Relaxed structures from a DFT study of an O vacancy holding one H in amorphous In-Ga-Zn oxide (In:Ga:Zn = 1:4:1)

They can include metastable forms and reference structures, such as a clean host or a free molecule. Learned potentials proposed many of the starting structures, and made any amorphous part.

A periodic cell (Ga48HIn12O101Zn12, charge +1), relaxed in r2SCAN:
174
Lattice="13.0809 0 0 0 13.0809 0 0 0 13.0809" pbc="T T T"
O 4.43 8.401 0.047
O 5.458 1.364 0.097
Ga 1.273 10.931 0.195
O 9.108 1.924 0.509
O 2.125 12.562 0.469
O 9.365 8.579 0.652
O 12.891 1.806 0.784
O 1.476 7.112 0.782
O 3.302 3.781 0.94
Ga 4.891 4.716 1.042
O 4.648 11.241 1.197
O 7.931 12.834 1.228
O 9.28 5.135 1.355
Zn 6.554 11.435 1.37
O 6.411 3.865 1.485
O 12.456 5.804 1.549
O 11.952 8.551 1.453
Ga 11.374 12.243 1.532
In 6.765 1.726 1.601
Ga 4.999 7.993 1.706
O 1.855 9.892 1.674
O 0.022 11.698 1.676
O 6.809 8.266 1.808
O 4.541 6.233 2.11
Ga 9.808 2.028 2.241
Ga 10.912 5.103 2.242
Ga 0.358 7.384 2.238
Ga 10.308 9.136 2.15
Ga 1.655 13.034 2.183
O 3.074 1.281 2.372
Ga 3.446 10.535 2.365
O 10.385 10.924 2.401
Ga 12.788 2.373 2.502
Ga 2.681 3.054 2.473
O 11.148 3.261 2.506
O 10.576 0.44 2.588
Zn 7.784 4.542 2.608
Zn 8.918 12.145 2.825
O 8.247 2.527 3.027
O 1.008 3.557 3.048
Zn 0.305 10.223 2.983
O 4.27 9.029 3.118
O 0.401 0.808 3.281
O 5.956 0.769 3.256
Ga 7.473 8.97 3.339
O 7.188 10.807 3.258
O 2.901 12.027 3.36
Ga 3.464 5.906 3.582
O 1.725 6.474 3.57
O 9.261 8.597 3.556
Ga 4.222 0.305 3.655
O 3.655 4.044 3.735
O 0.128 8.44 3.771
O 10.759 5.764 3.959
O 7.804 5.735 4.064
Zn 9.273 6.931 4.482
Zn 7.368 1.702 4.631
Zn 0.744 4.638 4.625
O 8.43 12.734 4.634
O 0.048 11.253 4.67
Ga 0.048 0.015 4.901
O 6.333 3.4 5.023
O 6.699 8.534 4.973
Ga 6.955 11.581 4.956
O 4.363 6.55 5.056
Ga 1.106 7.614 5.131
O 3.997 1.444 5.158
Ga 4.524 3.204 5.153
In 4.606 8.641 5.152
O 12.231 3.562 5.285
O 5.212 12.104 5.276
O 11.528 0.644 5.546
Ga 10.879 4.748 5.498
Ga 7.433 4.778 5.549
Ga 9.767 0.339 5.731
O 2.578 8.801 5.801
O 8.947 1.93 5.954
O 1.03 5.952 5.998
H 6.718 1.015 6.086
O 1.043 0.835 6.226
Ga 0.257 10.373 6.239
O 9.169 4.498 6.308
Ga 5.209 0.571 6.35
O 9.04 7.489 6.387
O 7.738 10.614 6.415
O 3.813 4.117 6.608
Ga 7.662 8.743 6.563
Ga 4.607 5.769 6.716
O 0.266 8.577 6.705
O 11.557 5.88 6.815
In 12.545 2.205 6.884
O 6.446 5.561 6.896
O 1.726 11.397 6.948
O 4.826 9.759 6.964
Ga 3.109 10.27 7.173
O 9.699 12.556 7.392
Ga 9.181 2.948 7.458
O 12.027 10.663 7.499
O 0.828 3.634 7.717
Ga 0.233 5.401 7.668
Ga 10.21 6.761 7.664
Zn 2.063 7.964 7.69
O 4.8 1.65 7.796
Ga 8.131 11.699 7.9
Ga 1.265 12.987 7.903
O 4.004 6.926 7.976
O 12.506 0.435 8.248
In 2.908 3.027 8.165
O 6.961 8.193 8.18
Ga 11.279 12.103 8.213
O 10.832 2.636 8.258
O 6.762 12.799 8.274
Zn 12.22 8.952 8.402
O 7.71 2.856 8.534
In 7.41 6.212 8.614
Ga 6.434 1.475 8.677
O 1.567 6.433 8.674
O 2.158 1.247 8.818
O 10.484 8.233 8.755
O 2.789 9.489 8.843
O 9.381 5.651 8.908
In 4.998 8.734 8.923
O 12.36 5.874 9.307
O 8.654 10.618 9.28
Ga 3.239 6.168 9.695
O 1.48 12.079 9.746
O 3.313 4.303 9.801
In 11.322 1.33 9.9
O 0.365 8.833 9.866
Ga 9.459 9.082 10.014
O 11.031 12.252 10.017
O 6.507 5.289 10.138
Ga 0.514 6.992 10.255
O 5.386 10.156 10.318
Ga 1.494 10.282 10.33
O 6.122 1.921 10.438
Zn 7.197 3.524 10.402
O 4.61 7.281 10.448
In 10.816 5.337 10.51
Ga 1.714 0.722 10.55
O 0.038 1.524 10.939
In 7.255 10.734 10.864
O 8.031 8.703 11.085
O 9.68 1.345 11.159
O 2.102 6.626 11.194
O 10.755 9.608 11.245
Ga 5.735 6.289 11.476
Ga 11.453 11.299 11.504
O 7.595 12.688 11.547
Ga 5.959 0.529 11.609
O 4.571 12.433 11.614
O 2.72 1.693 11.728
O 11.355 3.624 11.732
O 8.547 4.161 11.682
O 9.871 6.565 11.845
O 12.513 6.713 11.815
In 3.062 3.742 11.851
O 2.453 9.941 11.922
O 0.098 10.884 11.866
Ga 9.725 2.865 12.151
Ga 12.973 2.726 12.329
O 1.01 4.191 12.342
O 4.697 5.052 12.326
In 4.553 10.412 12.26
Zn 2.662 7.941 12.537
In 11.124 8.072 12.622
Ga 8.983 0.151 12.665
O 7.056 6.706 12.74
Ga 8.595 5.667 12.792
O 6.799 10.206 12.9
O 10.603 12.258 12.889
Zn 3.683 0.484 13.04
Ga 0.498 5.798 13.039
Ga 7.651 8.546 13.028

A periodic cell (Ga48HIn12O101Zn12, charge +1), relaxed in HSE06:
174
Lattice="13.0809 0 0 0 13.0809 0 0 0 13.0809" pbc="T T T"
O 5.469 1.335 0.1
O 4.407 8.407 0.062
Ga 1.265 10.97 0.205
O 9.148 1.908 0.489
O 2.128 12.589 0.501
O 9.352 8.569 0.65
O 12.854 1.853 0.743
O 1.454 7.113 0.798
O 3.294 3.766 0.952
Ga 4.877 4.707 1.053
O 4.654 11.226 1.182
O 7.927 12.84 1.222
O 9.277 5.131 1.367
Zn 6.559 11.425 1.358
O 6.382 3.847 1.514
O 11.919 8.515 1.458
Ga 11.363 12.217 1.522
In 6.748 1.717 1.609
O 12.447 5.785 1.556
O 0.002 11.669 1.647
Ga 4.989 7.985 1.708
O 1.867 9.919 1.668
O 6.795 8.256 1.808
O 4.524 6.227 2.115
Ga 10.288 9.123 2.149
Ga 9.816 2.012 2.225
Ga 0.33 7.367 2.243
Ga 1.715 13.047 2.221
Ga 10.904 5.084 2.257
O 3.093 1.293 2.44
Ga 3.461 10.533 2.356
O 10.365 10.908 2.385
Ga 12.796 2.374 2.466
Ga 2.688 3.058 2.499
O 11.148 3.245 2.52
O 10.572 0.421 2.569
Zn 7.781 4.524 2.613
Zn 8.914 12.143 2.82
O 8.249 2.509 2.998
Zn 0.32 10.226 2.977
O 1.008 3.537 3.058
O 4.273 9.028 3.12
O 0.392 0.794 3.244
O 5.966 0.771 3.267
Ga 7.455 8.966 3.336
O 7.18 10.801 3.261
O 2.939 12.021 3.366
O 9.238 8.584 3.546
Ga 3.461 5.903 3.597
O 1.719 6.453 3.588
Ga 4.248 0.301 3.702
O 3.654 4.046 3.761
O 0.141 8.436 3.761
O 10.748 5.75 3.97
O 7.804 5.711 4.079
Zn 9.26 6.926 4.483
Zn 7.368 1.703 4.62
Zn 0.731 4.64 4.632
O 8.439 12.715 4.635
O 0.063 11.267 4.659
Ga 0.031 0.027 4.877
O 6.334 3.396 5.046
O 6.686 8.536 4.971
Ga 6.961 11.579 4.957
O 4.358 6.552 5.069
Ga 1.105 7.616 5.131
In 4.598 8.634 5.148
O 4.019 1.444 5.19
Ga 4.528 3.203 5.175
O 12.224 3.579 5.316
O 5.229 12.121 5.289
O 11.522 0.644 5.538
Ga 10.872 4.758 5.522
Ga 7.432 4.769 5.568
Ga 9.765 0.331 5.726
O 2.58 8.796 5.798
O 8.948 1.919 5.945
O 1.009 5.967 6.009
H 6.747 1.012 6.109
O 1.027 0.842 6.202
Ga 0.273 10.39 6.224
O 9.166 4.483 6.324
Ga 5.236 0.576 6.379
O 9.028 7.498 6.391
O 7.732 10.609 6.42
O 3.821 4.117 6.628
Ga 7.643 8.74 6.563
Ga 4.609 5.773 6.728
O 0.275 8.598 6.691
O 11.54 5.894 6.833
In 12.551 2.21 6.881
O 6.444 5.557 6.91
O 1.744 11.407 6.932
O 4.819 9.743 6.953
Ga 3.111 10.265 7.167
O 9.703 12.541 7.382
Ga 9.182 2.922 7.451
O 12.045 10.684 7.477
O 0.819 3.648 7.723
Ga 0.224 5.415 7.677
Ga 10.2 6.794 7.669
Zn 2.068 7.961 7.687
O 4.812 1.649 7.818
Ga 8.133 11.694 7.899
Ga 1.273 12.997 7.873
O 3.993 6.921 7.984
O 12.517 0.439 8.233
O 10.833 2.609 8.242
In 2.893 3.057 8.178
O 6.937 8.181 8.172
Ga 11.29 12.113 8.193
O 6.768 12.8 8.257
Zn 12.233 8.973 8.382
O 7.728 2.833 8.541
In 7.401 6.218 8.62
Ga 6.442 1.468 8.689
O 1.557 6.444 8.685
O 10.489 8.273 8.74
O 2.156 1.266 8.784
O 2.797 9.492 8.831
O 9.373 5.704 8.926
In 4.984 8.728 8.923
O 12.355 5.907 9.314
O 8.643 10.627 9.289
Ga 3.223 6.178 9.71
O 1.497 12.101 9.726
O 3.289 4.314 9.819
In 11.326 1.323 9.883
O 0.37 8.863 9.857
Ga 9.48 9.11 10.015
O 11.057 12.249 9.998
O 6.518 5.277 10.136
Ga 0.51 7.026 10.258
O 5.397 10.123 10.329
Ga 1.484 10.315 10.343
Zn 7.209 3.514 10.399
O 4.624 7.258 10.439
Ga 1.705 0.749 10.511
O 6.154 1.897 10.45
In 10.818 5.361 10.502
O 0.038 1.559 10.903
In 7.253 10.715 10.871
O 9.699 1.337 11.143
O 8.064 8.711 11.088
O 2.094 6.667 11.195
O 10.774 9.609 11.257
Ga 5.732 6.258 11.472
Ga 11.463 11.305 11.495
Ga 5.985 0.51 11.617
O 4.601 12.412 11.606
O 7.611 12.662 11.553
O 2.724 1.697 11.693
O 11.344 3.641 11.69
O 8.532 4.139 11.711
O 12.513 6.741 11.821
O 0.118 10.933 11.847
In 3.053 3.738 11.863
O 9.883 6.538 11.867
O 2.45 9.97 11.926
Ga 9.734 2.856 12.129
Ga 12.961 2.759 12.291
O 1.01 4.212 12.333
O 4.694 5.032 12.336
In 4.553 10.398 12.258
Zn 2.631 7.971 12.562
In 11.103 8.066 12.629
Ga 8.993 0.146 12.664
O 7.062 6.697 12.721
Ga 8.596 5.65 12.801
O 6.795 10.185 12.894
O 10.602 12.245 12.878
Zn 3.684 0.466 12.986
Ga 0.484 5.811 13.039
Ga 7.648 8.532 13.021
